Relaxed structures: Pm-3m Ti3AlN(100) on Fm-3m Li2Te(111)

8 cells of Ti3AlN(100) on 7 of Li2Te(111), with [001] along [1-21]; the film is strained by −2.4% and −3.4% in the plane and +3.3% along its normal. The learned potential PET-MAD placed the film on the substrate, for up to three pairs of terminations. DFT then relaxed up to 6 Å on each side of the interface, with the rest of the substrate held and the rest of the film rigid, and the same atoms of each slab alone.

The interface (24 Al, 70 Li, 24 N, 35 Te and 72 Ti atoms), relaxed in r2SCAN+rVV10:
225
Lattice="0 7.9413 0 -16.0471 -3.9706 0 0 0 43.2" pbc="T T F"
Li -13.748 -2.644 7.042
Li -16.04 1.327 7.042
Li -11.455 1.327 7.042
Li -6.871 1.327 7.042
Li -2.286 1.327 7.042
Li -9.163 5.297 7.042
Li -4.578 5.297 7.042
Te -16.042 -1.322 7.709
Te -11.457 -1.322 7.709
Te -6.872 -1.322 7.709
Te -13.75 2.649 7.709
Te -9.165 2.649 7.709
Te -4.58 2.649 7.709
Te -2.288 6.619 7.709
Li -16.04 -3.966 8.675
Li -13.747 0.005 8.675
Li -9.162 0.005 8.675
Li -4.577 0.005 8.675
Li -11.455 3.975 8.675
Li -6.87 3.975 8.675
Li -2.285 3.975 8.675
Li -11.463 -1.324 10.521
Li -6.878 -1.324 10.521
Li -13.756 2.646 10.521
Li -9.171 2.646 10.521
Li -4.586 2.646 10.521
Li -0.001 2.646 10.521
Li -2.293 6.617 10.521
Te -13.755 0 11.459
Te -9.17 0 11.459
Te -4.585 0 11.459
Te 0 0 11.459
Te -11.462 3.971 11.459
Te -6.877 3.971 11.459
Te -2.292 3.971 11.459
Li -13.755 -2.647 12.394
Li -11.462 1.324 12.394
Li -6.877 1.324 12.394
Li -2.292 1.324 12.394
Li -9.17 5.294 12.394
Li -4.585 5.294 12.394
Li 0 5.294 12.394
Li -13.755 0 14.266
Li -9.17 0 14.266
Li -4.585 0 14.266
Li 0 0 14.266
Li -11.462 3.971 14.266
Li -6.877 3.971 14.266
Li -2.292 3.971 14.266
Te -13.755 -2.647 15.202
Te -11.462 1.324 15.202
Te -6.877 1.324 15.202
Te -2.292 1.324 15.202
Te -9.17 5.294 15.202
Te -4.585 5.294 15.202
Te 0 5.294 15.202
Li -11.462 -1.323 16.138
Li -6.877 -1.323 16.138
Li -13.755 2.647 16.138
Li -9.17 2.647 16.138
Li -4.585 2.647 16.138
Li 0 2.647 16.138
Li -2.292 6.618 16.138
Li -13.755 -2.647 18.01
Li -11.462 1.324 18.01
Li -6.877 1.324 18.01
Li -2.292 1.324 18.01
Li -9.17 5.294 18.01
Li -4.585 5.294 18.01
Li 0 5.294 18.01
Te -16.037 -1.324 18.906
Te -6.862 -1.327 18.95
Te -4.588 2.595 18.937
Te -9.186 2.651 18.912
Te -2.311 6.615 18.949
Te -11.469 -1.324 18.953
Te -13.751 2.648 18.956
Li -2.304 3.949 19.786
Li -6.871 3.951 19.797
Li -13.759 0.011 19.887
Li -9.167 -0.001 19.853
Li -4.587 -0.049 19.903
Li -11.468 3.985 19.895
Li -0.009 7.936 19.858
Li -16.034 -1.336 21.665
Li -4.6 2.5 21.725
Li -9.204 2.65 21.677
Li -6.874 -1.353 21.774
Li -11.439 -1.277 21.775
Li -13.798 2.686 21.782
Li -2.314 6.585 21.772
Te -6.936 3.919 22.54
Te -2.263 3.908 22.525
Te -9.092 -0.011 22.626
Te -0.096 7.916 22.639
Te -13.679 0.051 22.742
Te -11.573 4.031 22.772
Te -4.591 -0.162 23.051
Li -4.596 4.915 23.174
Li -15.978 1.265 23.486
Li -9.297 5.288 23.525
Li -14.195 -2.511 23.594
Li -6.884 1.408 23.595
Li -2.295 1.406 23.59
Li -11.041 1.452 23.601
Ti -6.53 3.775 25.545
Ti -2.629 3.776 25.535
N -14.556 -2.263 25.591
N -10.642 1.705 25.596
N -6.642 1.738 25.574
N -2.513 1.738 25.57
N -10.479 -2.216 25.654
Ti -14.511 -0.237 25.686
Ti -4.577 1.582 25.691
N -14.71 1.758 25.657
Ti -10.672 3.727 25.706
N -6.607 5.765 25.69
N -2.541 5.766 25.682
Ti -12.516 -2.241 25.795
Ti -12.676 1.747 25.824
Ti -4.574 5.933 25.757
Ti -10.515 -0.249 26.04
Ti -8.629 1.813 26.045
Ti -0.522 1.822 26.029
Ti -14.691 3.722 26.041
Ti -6.671 -0.227 26.119
Ti -2.476 -0.226 26.115
Ti -8.55 5.668 26.207
Ti -0.597 5.664 26.197
Al -4.574 3.723 27.661
Al -12.557 -0.245 27.822
Ti -6.459 1.883 27.839
Ti -2.687 1.883 27.836
Al -12.645 3.731 27.824
Ti -10.725 -2.345 27.894
Ti -14.484 -2.109 27.865
Al -4.573 -0.206 27.864
Ti -14.479 1.624 27.895
Ti -10.716 1.863 27.87
Al -8.588 3.711 27.906
Al -0.561 3.71 27.9
Ti -6.416 5.598 27.897
Ti -2.731 5.596 27.891
Al -0.536 7.745 27.947
Al -8.618 -0.198 27.953
Ti -6.706 -0.225 29.933
Ti -2.434 -0.223 29.932
Ti -8.581 1.901 29.93
Ti -0.568 1.915 29.932
Ti -8.582 5.568 29.899
Ti -0.573 5.552 29.899
N -14.612 -2.223 29.982
Ti -12.602 -2.235 30.039
N -10.586 -2.216 29.992
Ti -14.485 -0.236 30.019
Ti -10.554 -0.233 29.959
Ti -4.575 1.601 30.027
N -10.588 1.746 29.983
N -14.617 1.756 29.993
Ti -12.601 1.765 30.04
N -6.574 1.759 29.964
N -2.575 1.758 29.962
Ti -14.673 3.739 29.958
Ti -10.693 3.732 30.022
Ti -6.387 3.739 30.008
Ti -2.77 3.735 30.006
N -6.575 5.728 29.986
N -2.574 5.727 29.983
Ti -4.572 5.885 30.049
Ti -14.606 -2.214 32.111
Ti -10.594 -2.214 32.111
Al -12.6 -0.23 32.08
Al -8.588 -0.23 32.08
Al -4.576 -0.23 32.08
Ti -14.606 1.756 32.111
Ti -10.594 1.756 32.111
Ti -6.582 1.756 32.111
Ti -2.57 1.756 32.111
Al -12.6 3.741 32.08
Al -8.588 3.741 32.08
Al -4.576 3.741 32.08
Al -0.564 3.741 32.08
Ti -6.582 5.727 32.111
Ti -2.57 5.727 32.111
Al -0.564 7.712 32.08
N -14.607 -2.216 34.212
Ti -12.603 -2.216 34.214
N -10.595 -2.216 34.212
Ti -14.608 -0.23 34.217
Ti -10.596 -0.23 34.217
Ti -6.584 -0.23 34.217
Ti -2.572 -0.23 34.217
N -14.607 1.755 34.212
Ti -12.603 1.755 34.214
N -10.595 1.755 34.212
Ti -8.591 1.755 34.214
N -6.583 1.755 34.212
Ti -4.579 1.755 34.214
N -2.571 1.755 34.212
Ti -0.568 1.755 34.214
Ti -14.608 3.741 34.217
Ti -10.596 3.741 34.217
Ti -6.584 3.74 34.217
Ti -2.572 3.741 34.217
Ti -8.591 5.726 34.214
N -6.583 5.726 34.212
Ti -4.579 5.726 34.214
N -2.571 5.726 34.212
Ti -0.568 5.726 34.214
Ti -14.611 -2.212 36.281
Ti -10.599 -2.212 36.281
Al -12.601 -0.227 36.253
Al -8.589 -0.227 36.253
Al -4.578 -0.227 36.253
Ti -14.611 1.759 36.281
Ti -10.599 1.759 36.281
Ti -6.587 1.759 36.281
Ti -2.576 1.759 36.281
Al -12.601 3.744 36.253
Al -8.589 3.744 36.253
Al -4.578 3.744 36.253
Al -0.566 3.744 36.253
Ti -6.587 5.729 36.281
Ti -2.576 5.729 36.281
Al -0.566 7.714 36.253

The strained slab of Pm-3m Ti3AlN(100) alone (24 Al, 24 N and 72 Ti atoms), relaxed in r2SCAN+rVV10:
120
Lattice="0 7.9413 0 -16.0471 -3.9706 0 0 0 24" pbc="T T F"
N -14.616 -2.254 6.637
N -10.604 -2.254 6.637
N -14.616 1.717 6.637
N -10.604 1.717 6.637
N -6.592 1.717 6.637
N -2.58 1.717 6.637
N -6.592 5.688 6.637
N -2.58 5.688 6.637
Ti -12.61 -2.254 6.967
Ti -14.616 -0.268 6.963
Ti -10.604 -0.268 6.963
Ti -6.592 -0.268 6.963
Ti -2.58 -0.268 6.963
Ti -12.61 1.717 6.967
Ti -8.598 1.717 6.967
Ti -4.586 1.717 6.967
Ti -0.574 1.717 6.967
Ti -14.616 3.702 6.963
Ti -10.604 3.702 6.963
Ti -6.592 3.702 6.963
Ti -2.58 3.702 6.963
Ti -8.598 5.688 6.967
Ti -4.586 5.688 6.967
Ti -0.574 5.688 6.967
Ti -14.615 -2.254 8.921
Ti -10.604 -2.254 8.921
Al -12.61 -0.269 8.908
Al -8.598 -0.269 8.908
Al -4.586 -0.269 8.908
Ti -14.615 1.717 8.921
Ti -10.604 1.717 8.921
Ti -6.592 1.717 8.921
Ti -2.58 1.717 8.921
Al -12.61 3.702 8.908
Al -8.598 3.702 8.908
Al -4.586 3.702 8.908
Al -0.574 3.702 8.908
Ti -6.592 5.688 8.921
Ti -2.58 5.688 8.921
Al -0.574 7.673 8.908
N -14.615 -2.254 11.041
Ti -12.609 -2.254 11.039
N -10.603 -2.254 11.041
Ti -14.615 -0.269 11.038
Ti -10.603 -0.269 11.038
Ti -6.591 -0.269 11.038
Ti -2.58 -0.269 11.038
N -14.615 1.717 11.041
Ti -12.609 1.717 11.039
N -10.603 1.717 11.041
Ti -8.597 1.717 11.039
N -6.591 1.717 11.041
Ti -4.586 1.717 11.039
N -2.58 1.717 11.041
Ti -0.574 1.717 11.039
Ti -14.615 3.702 11.038
Ti -10.603 3.702 11.038
Ti -6.591 3.702 11.038
Ti -2.58 3.702 11.038
Ti -8.597 5.687 11.039
N -6.591 5.687 11.041
Ti -4.586 5.687 11.039
N -2.58 5.687 11.041
Ti -0.574 5.687 11.039
Al -12.609 -0.269 13.137
Al -8.597 -0.269 13.137
Al -4.585 -0.269 13.137
Al -12.609 3.701 13.137
Al -8.597 3.701 13.137
Al -4.585 3.701 13.137
Al -0.574 3.701 13.137
Al -0.574 7.672 13.137
Ti -14.615 -2.254 13.168
Ti -10.603 -2.254 13.168
Ti -14.615 1.717 13.168
Ti -10.603 1.717 13.168
Ti -6.591 1.717 13.168
Ti -2.58 1.717 13.168
Ti -6.591 5.687 13.168
Ti -2.58 5.687 13.168
N -14.616 -2.255 15.27
Ti -12.612 -2.255 15.271
N -10.604 -2.255 15.27
Ti -14.617 -0.27 15.275
Ti -10.605 -0.27 15.275
Ti -6.593 -0.27 15.275
Ti -2.582 -0.27 15.275
N -14.616 1.715 15.27
Ti -12.612 1.716 15.271
N -10.604 1.715 15.27
Ti -8.601 1.716 15.271
N -6.593 1.715 15.27
Ti -4.589 1.716 15.271
N -2.581 1.715 15.27
Ti -0.577 1.716 15.271
Ti -14.617 3.701 15.275
Ti -10.605 3.701 15.275
Ti -6.593 3.701 15.275
Ti -2.582 3.701 15.275
Ti -8.601 5.686 15.271
N -6.593 5.686 15.27
Ti -4.589 5.686 15.271
N -2.581 5.686 15.27
Ti -0.577 5.686 15.271
Ti -14.62 -2.251 17.338
Ti -10.608 -2.252 17.338
Al -12.611 -0.267 17.31
Al -8.599 -0.267 17.31
Al -4.587 -0.267 17.31
Ti -14.62 1.719 17.338
Ti -10.608 1.719 17.338
Ti -6.597 1.719 17.338
Ti -2.585 1.719 17.338
Al -12.611 3.704 17.31
Al -8.599 3.704 17.31
Al -4.587 3.704 17.31
Al -0.575 3.704 17.31
Ti -6.597 5.69 17.338
Ti -2.585 5.69 17.338
Al -0.575 7.675 17.31

The interface (24 Al, 70 Li, 24 N, 35 Te and 72 Ti atoms), relaxed in r2SCAN+rVV10:
225
Lattice="0 7.9413 0 -16.0471 -3.9706 0 0 0 43.2" pbc="T T F"
Li -13.748 -2.644 6.914
Li -16.04 1.327 6.914
Li -11.455 1.327 6.914
Li -6.871 1.327 6.914
Li -2.286 1.327 6.914
Li -9.163 5.297 6.914
Li -4.578 5.297 6.914
Te -16.042 -1.322 7.582
Te -11.457 -1.322 7.582
Te -6.872 -1.322 7.582
Te -13.75 2.649 7.582
Te -9.165 2.649 7.582
Te -4.58 2.649 7.582
Te -2.288 6.619 7.582
Li -16.04 -3.966 8.547
Li -13.747 0.005 8.547
Li -9.162 0.005 8.547
Li -4.577 0.005 8.547
Li -11.455 3.975 8.547
Li -6.87 3.975 8.547
Li -2.285 3.975 8.547
Li -11.463 -1.324 10.393
Li -6.878 -1.324 10.393
Li -13.756 2.646 10.393
Li -9.171 2.646 10.393
Li -4.586 2.646 10.393
Li -0.001 2.646 10.393
Li -2.293 6.617 10.393
Te -13.755 0 11.331
Te -9.17 0 11.331
Te -4.585 0 11.331
Te 0 0 11.331
Te -11.462 3.971 11.331
Te -6.877 3.971 11.331
Te -2.292 3.971 11.331
Li -13.755 -2.647 12.267
Li -11.462 1.324 12.267
Li -6.877 1.324 12.267
Li -2.292 1.324 12.267
Li -9.17 5.294 12.267
Li -4.585 5.294 12.267
Li 0 5.294 12.267
Li -13.755 0 14.138
Li -9.17 0 14.138
Li -4.585 0 14.138
Li 0 0 14.138
Li -11.462 3.971 14.138
Li -6.877 3.971 14.138
Li -2.292 3.971 14.138
Te -13.755 -2.647 15.074
Te -11.462 1.324 15.074
Te -6.877 1.324 15.074
Te -2.292 1.324 15.074
Te -9.17 5.294 15.074
Te -4.585 5.294 15.074
Te 0 5.294 15.074
Li -11.462 -1.323 16.01
Li -6.877 -1.323 16.01
Li -13.755 2.647 16.01
Li -9.17 2.647 16.01
Li -4.585 2.647 16.01
Li 0 2.647 16.01
Li -2.292 6.618 16.01
Li -13.755 -2.647 17.882
Li -11.462 1.324 17.882
Li -6.877 1.324 17.882
Li -2.292 1.324 17.882
Li -9.17 5.294 17.882
Li -4.585 5.294 17.882
Li 0 5.294 17.882
Te -16.032 -1.317 18.817
Te -11.445 -1.328 18.795
Te -6.871 -1.337 18.797
Te -13.774 2.644 18.797
Te -9.184 2.655 18.822
Te -4.585 2.663 18.842
Te -2.302 6.605 18.796
Li -13.709 -0.004 19.73
Li -9.14 -0.001 19.709
Li -4.588 0.001 19.704
Li -0.035 -0.001 19.711
Li -11.51 3.966 19.735
Li -6.901 3.959 19.774
Li -2.264 3.96 19.769
Li -16.027 -1.288 21.602
Li -11.436 -1.308 21.57
Li -6.868 -1.332 21.578
Li -13.787 2.666 21.571
Li -9.194 2.684 21.61
Li -4.586 2.692 21.642
Li -2.31 6.611 21.576
Te -13.653 0.03 22.548
Te -9.107 0.028 22.501
Te -4.593 0.028 22.486
Te -0.078 0.029 22.506
Te -11.57 4 22.558
Te -2.232 3.988 22.641
Te -6.93 3.985 22.655
Li -13.835 -2.579 23.195
Li -6.854 1.308 23.204
Li -2.329 1.318 23.201
Li -11.393 1.381 23.191
Li -15.979 1.46 23.26
Li -9.238 5.441 23.277
Li -4.585 5.496 23.363
Ti -8.665 -0.211 25.543
Ti -4.628 -0.203 25.541
Ti -0.588 7.729 25.545
Ti -12.717 -0.222 25.565
Ti -12.586 3.745 25.57
Ti -8.568 3.719 25.624
Ti -0.694 3.726 25.616
Al -14.655 -2.227 25.747
Al -10.619 -2.204 25.715
Al -14.684 1.762 25.719
Ti -4.638 3.697 25.653
Al -6.616 5.765 25.699
Al -2.647 5.761 25.7
Al -10.649 1.74 25.753
Al -6.633 1.72 25.799
Al -2.626 1.723 25.794
Ti -12.64 -2.222 27.693
Ti -14.657 -0.23 27.683
N -12.648 -0.237 27.666
Ti -10.644 -0.243 27.703
N -8.636 -0.235 27.66
Ti -6.634 -0.244 27.746
N -4.63 -0.232 27.663
Ti -2.625 -0.245 27.739
Ti -12.665 1.749 27.691
Ti -8.655 1.749 27.708
Ti -0.605 1.748 27.705
Ti -4.627 1.75 27.723
Ti -14.662 3.732 27.7
N -12.657 3.734 27.669
Ti -10.648 3.746 27.683
N -8.643 3.738 27.7
N -4.629 3.742 27.717
N -0.615 3.737 27.696
Ti -6.636 3.755 27.699
Ti -2.622 3.755 27.694
Ti -8.629 5.726 27.715
Ti -4.631 5.73 27.73
Ti -0.628 5.725 27.71
N -0.623 7.705 27.659
Al -14.654 -2.22 29.803
Al -10.649 -2.218 29.805
Ti -12.655 -0.235 29.797
Ti -8.655 -0.23 29.802
Ti -4.627 -0.226 29.808
Al -14.657 1.752 29.804
Al -10.653 1.75 29.803
Al -6.64 1.75 29.812
Al -2.618 1.75 29.81
Ti -12.652 3.736 29.797
Ti -8.654 3.733 29.808
Ti -4.627 3.731 29.814
Ti -0.606 3.733 29.806
Al -6.637 5.725 29.817
Al -2.62 5.725 29.815
Ti -0.606 7.711 29.801
Ti -12.652 -2.218 31.935
Ti -14.66 -0.235 31.934
N -12.653 -0.233 31.919
Ti -10.648 -0.235 31.934
N -8.641 -0.233 31.919
Ti -6.636 -0.235 31.934
N -4.629 -0.233 31.919
Ti -2.624 -0.235 31.934
Ti -12.652 1.753 31.935
Ti -8.64 1.753 31.935
Ti -4.628 1.753 31.935
Ti -0.616 1.753 31.935
Ti -14.66 3.736 31.934
N -12.653 3.738 31.919
Ti -10.648 3.736 31.934
N -8.641 3.738 31.919
Ti -6.636 3.736 31.934
N -4.629 3.738 31.919
Ti -2.624 3.736 31.934
N -0.617 3.738 31.919
Ti -8.64 5.723 31.935
Ti -4.628 5.723 31.935
Ti -0.616 5.723 31.935
N -0.617 7.708 31.919
Ti -12.651 -0.231 34.047
Ti -8.64 -0.231 34.047
Ti -4.628 -0.231 34.047
Ti -12.651 3.74 34.047
Ti -8.64 3.74 34.047
Ti -4.628 3.74 34.047
Ti -0.616 3.74 34.047
Ti -0.616 7.711 34.047
Al -14.656 -2.216 34.05
Al -10.645 -2.216 34.05
Al -14.656 1.754 34.05
Al -10.645 1.754 34.05
Al -6.633 1.754 34.05
Al -2.621 1.754 34.05
Al -6.633 5.725 34.05
Al -2.621 5.725 34.05
Ti -12.653 -2.217 35.973
Ti -14.659 -0.23 35.983
Ti -10.647 -0.23 35.983
Ti -6.635 -0.23 35.983
Ti -2.623 -0.23 35.983
Ti -12.653 1.753 35.973
Ti -8.642 1.753 35.973
Ti -4.63 1.753 35.973
Ti -0.618 1.753 35.973
Ti -14.659 3.741 35.983
Ti -10.647 3.741 35.983
Ti -6.635 3.741 35.983
Ti -2.623 3.741 35.983
Ti -8.642 5.724 35.973
Ti -4.63 5.724 35.973
Ti -0.618 5.724 35.973
N -12.651 -0.232 36.326
N -8.639 -0.232 36.326
N -4.628 -0.232 36.326
N -12.651 3.739 36.326
N -8.639 3.739 36.326
N -4.628 3.739 36.326
N -0.616 3.739 36.326
N -0.616 7.709 36.326

The strained slab of Pm-3m Ti3AlN(100) alone (24 Al, 24 N and 72 Ti atoms), relaxed in r2SCAN+rVV10:
120
Lattice="0 7.9413 0 -16.0471 -3.9706 0 0 0 24" pbc="T T F"
Al -14.66 -2.222 6.64
Al -10.648 -2.222 6.64
Ti -12.654 -0.237 6.636
Ti -8.642 -0.237 6.636
Ti -4.63 -0.237 6.636
Al -14.66 1.749 6.64
Al -10.648 1.749 6.64
Al -6.636 1.749 6.64
Al -2.624 1.749 6.64
Ti -12.654 3.734 6.636
Ti -8.642 3.734 6.636
Ti -4.63 3.734 6.636
Ti -0.618 3.734 6.636
Al -6.636 5.719 6.64
Al -2.624 5.719 6.64
Ti -0.618 7.705 6.636
Ti -12.654 -2.222 8.709
Ti -14.66 -0.237 8.71
N -12.654 -0.237 8.71
Ti -10.648 -0.237 8.71
N -8.642 -0.237 8.71
Ti -6.636 -0.237 8.71
N -4.631 -0.237 8.71
Ti -2.625 -0.237 8.71
Ti -12.654 1.748 8.709
Ti -8.642 1.748 8.709
Ti -4.63 1.748 8.709
Ti -0.619 1.748 8.709
Ti -14.66 3.734 8.71
N -12.654 3.734 8.71
Ti -10.648 3.734 8.71
N -8.642 3.734 8.71
Ti -6.636 3.734 8.71
N -4.631 3.734 8.71
Ti -2.625 3.734 8.71
N -0.619 3.734 8.71
Ti -8.642 5.719 8.709
Ti -4.63 5.719 8.709
Ti -0.619 5.719 8.709
N -0.619 7.704 8.71
Al -14.66 -2.223 10.819
Al -10.648 -2.223 10.819
Ti -12.654 -0.238 10.821
Ti -8.642 -0.238 10.821
Ti -4.63 -0.238 10.821
Al -14.66 1.748 10.819
Al -10.648 1.748 10.819
Al -6.636 1.748 10.819
Al -2.624 1.748 10.819
Ti -12.654 3.733 10.821
Ti -8.642 3.733 10.821
Ti -4.63 3.733 10.821
Ti -0.618 3.733 10.821
Al -6.636 5.719 10.819
Al -2.624 5.719 10.819
Ti -0.618 7.704 10.821
Ti -12.653 -2.222 12.949
Ti -14.661 -0.238 12.949
N -12.654 -0.236 12.934
Ti -10.649 -0.238 12.949
N -8.642 -0.236 12.934
Ti -6.638 -0.238 12.949
N -4.631 -0.236 12.934
Ti -2.626 -0.238 12.949
Ti -12.653 1.749 12.949
Ti -8.641 1.749 12.949
Ti -4.63 1.749 12.949
Ti -0.618 1.749 12.949
Ti -14.661 3.732 12.949
N -12.654 3.734 12.934
Ti -10.649 3.732 12.949
N -8.642 3.734 12.934
Ti -6.638 3.732 12.949
N -4.631 3.734 12.934
Ti -2.626 3.732 12.949
N -0.619 3.734 12.934
Ti -8.641 5.72 12.949
Ti -4.63 5.72 12.949
Ti -0.618 5.72 12.949
N -0.619 7.705 12.934
Al -14.658 -2.22 15.065
Al -10.646 -2.22 15.065
Ti -12.653 -0.234 15.062
Ti -8.641 -0.234 15.062
Ti -4.629 -0.234 15.062
Al -14.658 1.751 15.065
Al -10.646 1.751 15.065
Al -6.635 1.751 15.065
Al -2.623 1.751 15.065
Ti -12.653 3.736 15.062
Ti -8.641 3.736 15.062
Ti -4.629 3.736 15.062
Ti -0.618 3.736 15.062
Al -6.635 5.721 15.065
Al -2.623 5.721 15.065
Ti -0.618 7.707 15.062
Ti -12.655 -2.221 16.988
Ti -14.66 -0.233 16.997
Ti -10.649 -0.233 16.997
Ti -6.637 -0.233 16.997
Ti -2.625 -0.233 16.997
Ti -12.655 1.75 16.988
Ti -8.643 1.75 16.988
Ti -4.631 1.75 16.988
Ti -0.619 1.75 16.988
Ti -14.66 3.737 16.997
Ti -10.649 3.737 16.997
Ti -6.637 3.737 16.997
Ti -2.625 3.737 16.997
Ti -8.643 5.72 16.988
Ti -4.631 5.72 16.988
Ti -0.619 5.72 16.988
N -12.653 -0.236 17.34
N -8.641 -0.236 17.34
N -4.629 -0.236 17.34
N -12.653 3.735 17.34
N -8.641 3.735 17.34
N -4.629 3.735 17.34
N -0.617 3.735 17.34
N -0.617 7.705 17.34
